Relaxed structures: Fm-3m Au(111) on P41212 MgAs4(101)

24 cells of Au(111) on 2 of MgAs4(101), with [4-3-1] along [010]; the film is strained by +3.5% and −0.5% in the plane and −2.0% along its normal. The learned potential PET-MAD placed the film on the substrate, for up to three pairs of terminations. DFT then relaxed up to 6 Å on each side of the interface, with the rest of the substrate held and the rest of the film rigid, and the same atoms of each slab alone.

The interface (As160Au120Mg40), relaxed in r2SCAN+rVV10:
320
Lattice="-10.801 0 0 -5.4005 -16.7407 0 0 0 50.4" pbc="T T F"
As -8.074 -5.703 6.708
As -2.674 -5.703 6.708
Mg -11.982 -7.671 7.431
Mg -6.581 -7.671 7.431
As -9.604 -6.805 8.167
As -4.204 -6.805 8.167
Mg -7.143 -3.778 8.273
Mg -1.743 -3.778 8.273
As -12.962 -9.808 8.605
As -7.562 -9.808 8.605
As -5.921 -1.393 8.578
As -0.521 -1.393 8.578
As -13.084 -16.566 9.198
As -7.683 -16.566 9.198
As -10.858 -5.297 9.592
As -5.458 -5.297 9.592
As -11.114 -10.644 9.973
As -5.714 -10.644 9.973
As -8.403 -8.006 10.005
As -3.003 -8.006 10.005
As -11.71 -14.785 10.138
As -6.31 -14.785 10.138
As -9.096 -3.774 10.102
As -3.696 -3.774 10.102
As -13.512 -13.375 10.518
As -8.111 -13.375 10.518
As -10.516 -1.919 10.798
As -5.115 -1.919 10.798
As -10.239 -8.846 11.352
As -4.839 -8.846 11.352
As -8.692 -0.418 11.357
As -3.292 -0.418 11.357
Mg -11.848 -6.688 11.653
Mg -6.448 -6.688 11.653
As -12.551 -11.562 11.787
As -7.151 -11.562 11.787
As -7.947 -4.405 12.122
As -2.546 -4.405 12.122
Mg -15.179 -14.833 12.155
Mg -9.778 -14.833 12.155
Mg -7.068 -1.965 12.903
Mg -1.667 -1.965 12.903
As -10.677 -12.42 13.055
As -5.277 -12.42 13.055
As -9.855 -5.275 13.285
As -4.455 -5.275 13.285
Mg -9.167 -10.191 13.453
Mg -3.766 -10.191 13.453
As -11.339 -16.383 13.706
As -5.939 -16.383 13.706
As -12.963 -8.013 13.706
As -7.563 -8.013 13.706
As -13.141 -14.869 14.32
As -7.74 -14.869 14.32
As -10.925 -3.526 14.592
As -5.524 -3.526 14.592
As -9.047 -2.067 15.044
As -3.646 -2.067 15.044
As -11.162 -8.836 15.117
As -5.761 -8.836 15.117
As -8.461 -6.238 15.086
As -3.061 -6.238 15.086
As -11.747 -13.007 15.158
As -6.346 -13.007 15.158
As -13.625 -11.548 15.611
As -8.224 -11.548 15.611
As -10.441 -0.205 15.882
As -5.04 -0.205 15.882
As -14.039 -15.432 16.496
As -8.639 -15.432 16.496
As -10.263 -7.061 16.496
As -4.862 -7.061 16.496
Mg -11.867 -4.883 16.749
Mg -6.467 -4.883 16.749
As -12.555 -9.799 16.918
As -7.155 -9.799 16.918
As -7.977 -2.654 17.148
As -2.577 -2.654 17.148
Mg -9.735 -13.07 17.287
Mg -4.334 -13.07 17.287
Mg -7.035 -0.262 18.027
Mg -1.634 -0.262 18.027
As -10.677 -10.678 18.167
As -5.277 -10.678 18.167
As -9.855 -3.533 18.397
As -4.455 -3.533 18.397
Mg -9.167 -8.449 18.565
Mg -3.766 -8.449 18.565
As -11.339 -14.64 18.818
As -5.939 -14.64 18.818
As -7.563 -6.27 18.818
As -2.162 -6.27 18.818
As -13.141 -13.127 19.432
As -7.74 -13.127 19.432
As -10.925 -1.783 19.704
As -5.524 -1.783 19.704
As -11.162 -7.094 20.229
As -5.761 -7.094 20.229
As -8.461 -4.496 20.197
As -3.061 -4.496 20.197
As -9.047 -0.325 20.156
As -3.646 -0.325 20.156
As -11.747 -11.265 20.27
As -6.346 -11.265 20.27
As -13.625 -9.806 20.722
As -8.224 -9.806 20.722
As -10.44 -15.203 20.994
As -5.04 -15.203 20.994
As -14.039 -13.69 21.608
As -8.639 -13.69 21.608
As -10.263 -5.319 21.608
As -4.862 -5.319 21.608
Mg -6.467 -3.14 21.861
Mg -1.066 -3.14 21.861
As -12.555 -8.057 22.029
As -7.155 -8.057 22.029
As -7.977 -0.912 22.259
As -2.577 -0.912 22.259
Mg -9.735 -11.328 22.399
Mg -4.334 -11.328 22.399
Mg -12.435 -15.26 23.139
Mg -7.035 -15.26 23.139
As -10.677 -8.935 23.278
As -5.277 -8.935 23.278
As -9.855 -1.791 23.508
As -4.455 -1.791 23.508
Mg -9.167 -6.707 23.677
Mg -3.766 -6.707 23.677
As -11.339 -12.898 23.93
As -5.939 -12.898 23.93
As -7.563 -4.528 23.93
As -2.162 -4.528 23.93
As -13.141 -11.385 24.544
As -7.74 -11.385 24.544
As -5.524 -0.041 24.815
As -0.124 -0.041 24.815
As -14.447 -15.323 25.268
As -9.047 -15.323 25.268
As -11.162 -5.351 25.34
As -5.761 -5.351 25.34
As -8.461 -2.754 25.309
As -3.061 -2.754 25.309
As -11.747 -9.523 25.382
As -6.346 -9.523 25.382
As -8.224 -8.064 25.834
As -2.824 -8.064 25.834
As -10.441 -13.461 26.106
As -5.04 -13.461 26.106
As -14.039 -11.948 26.72
As -8.639 -11.948 26.72
As -10.263 -3.577 26.72
As -4.862 -3.577 26.72
Mg -6.467 -1.398 26.973
Mg -1.066 -1.398 26.973
As -12.555 -6.314 27.141
As -7.155 -6.314 27.141
As -13.366 -15.877 27.408
As -7.998 -15.87 27.408
Mg -9.735 -9.634 27.509
Mg -4.352 -9.646 27.501
Mg -6.966 -13.514 28.163
Mg -12.413 -13.508 28.282
As -5.287 -7.272 28.31
As -10.657 -7.232 28.315
As -9.859 -16.642 28.771
Mg -3.869 -4.98 28.763
Mg -9.23 -4.9 28.763
As -9.744 -0.066 28.775
As -2.234 -2.707 28.908
As -7.514 -2.691 29.071
As -11.186 -11.293 29.19
As -5.819 -11.348 29.199
As -13.059 -9.814 29.573
As -7.697 -9.896 29.652
As -5.511 -15.025 29.99
As -10.978 -14.961 30.234
As -11.25 -3.564 30.249
As -6.447 -7.893 30.327
As -11.772 -7.863 30.365
As -5.741 -3.642 30.35
As -3.048 -1.003 30.428
As -8.394 -1.033 30.618
As -8.319 -6.416 30.729
As -2.913 -6.501 30.774
As -14.559 -14.008 31.325
As -9.285 -13.725 31.542
As -5.043 -11.899 31.529
As -6.843 -16.31 31.637
As -10.569 -11.613 31.58
As -11.796 -16.706 31.79
As -13.961 -10.408 31.777
As -2.045 -4.532 31.903
As -8.519 -10.318 31.975
As -7.218 -4.651 31.995
Mg -10.555 -1.703 32.039
Mg -4.528 -8.248 32.126
Mg -4.539 -2.194 32.2
Mg -9.856 -7.924 32.253
As -10.388 -4.808 32.735
As -5.248 -5.775 32.806
Au -14.874 -14.875 33.775
Au -12.044 -15.613 34.096
Au -9.879 -13.761 34.077
Au -7.815 -11.674 34.179
Au -0.552 -0.188 34.224
Au -9.002 -16.408 34.268
Au -6.96 -14.339 34.289
Au -12.844 -12.927 34.285
Au -4.965 -12.252 34.269
Au -10.822 -10.952 34.298
Au -13.668 -10.214 34.345
Au -2.517 -2.189 34.309
Au -8.581 -0.903 34.258
Au -5.726 -9.564 34.394
Au -8.68 -8.991 34.444
Au -11.678 -8.196 34.361
Au -12.514 -5.389 34.398
Au -4.462 -4.128 34.411
Au -7.661 -3.65 34.359
Au -10.566 -2.978 34.424
Au -6.671 -6.955 34.489
Au -9.528 -6.305 34.503
Au -5.704 -1.571 34.465
Au -3.673 -7.44 34.565
Au -15.211 -16.641 36.622
Au -10.294 -15.331 36.579
Au -13.19 -14.646 36.562
Au -5.251 -13.956 36.592
Au -8.264 -13.283 36.595
Au -11.138 -12.632 36.6
Au -7.927 -5.532 36.649
Au -7.326 -15.996 36.656
Au -14.086 -11.883 36.67
Au -6.236 -11.242 36.661
Au -9.14 -10.584 36.68
Au -12.04 -9.833 36.688
Au -4.152 -9.108 36.747
Au -12.854 -6.929 36.741
Au -5.021 -6.149 36.688
Au -10.825 -4.839 36.659
Au -2.926 -4.09 36.698
Au -5.975 -3.414 36.7
Au -8.866 -2.716 36.699
Au -0.973 -1.987 36.711
Au -3.93 -1.34 36.691
Au -6.933 -0.596 36.713
Au -7.075 -8.443 36.755
Au -9.981 -7.77 36.76
Au -13.535 -16.326 38.98
Au -5.659 -15.629 38.98
Au -8.584 -14.931 38.98
Au -11.509 -14.234 38.98
Au -14.435 -13.536 38.98
Au -6.559 -12.839 38.98
Au -9.484 -12.141 38.98
Au -12.41 -11.444 38.98
Au -4.534 -10.746 38.98
Au -7.459 -10.049 38.98
Au -10.384 -9.351 38.98
Au -13.31 -8.654 38.98
Au -5.434 -7.956 38.98
Au -8.359 -7.259 38.98
Au -11.284 -6.561 38.98
Au -3.409 -5.864 38.98
Au -6.334 -5.166 38.98
Au -9.259 -4.468 38.98
Au -1.384 -3.771 38.98
Au -4.309 -3.074 38.98
Au -7.234 -2.376 38.98
Au -10.159 -1.678 38.98
Au -2.284 -0.981 38.98
Au -5.209 -0.283 38.98
Au -8.96 -16.569 41.299
Au -11.885 -15.872 41.299
Au -14.81 -15.174 41.299
Au -6.934 -14.477 41.299
Au -9.86 -13.779 41.299
Au -12.785 -13.082 41.299
Au -4.909 -12.384 41.299
Au -7.834 -11.687 41.299
Au -10.76 -10.989 41.299
Au -13.685 -10.291 41.299
Au -5.809 -9.594 41.299
Au -8.735 -8.896 41.299
Au -11.66 -8.199 41.299
Au -3.784 -7.501 41.299
Au -6.709 -6.804 41.299
Au -9.635 -6.106 41.299
Au -1.759 -5.409 41.299
Au -4.684 -4.711 41.299
Au -7.609 -4.014 41.299
Au -10.535 -3.316 41.299
Au -2.659 -2.619 41.299
Au -5.584 -1.921 41.299
Au -8.509 -1.224 41.299
Au -0.634 -0.526 41.299
Au -7.309 -16.116 43.669
Au -10.234 -15.418 43.669
Au -13.159 -14.721 43.669
Au -5.284 -14.023 43.669
Au -8.209 -13.326 43.669
Au -11.134 -12.628 43.669
Au -14.059 -11.931 43.669
Au -6.184 -11.233 43.669
Au -9.109 -10.536 43.669
Au -12.034 -9.838 43.669
Au -4.159 -9.141 43.669
Au -7.084 -8.443 43.669
Au -10.009 -7.746 43.669
Au -12.934 -7.048 43.669
Au -5.059 -6.351 43.669
Au -7.984 -5.653 43.669
Au -10.909 -4.956 43.669
Au -3.033 -4.258 43.669
Au -5.959 -3.561 43.669
Au -8.884 -2.863 43.669
Au -1.008 -2.166 43.669
Au -3.933 -1.468 43.669
Au -6.859 -0.77 43.669
Au -9.784 -0.073 43.669
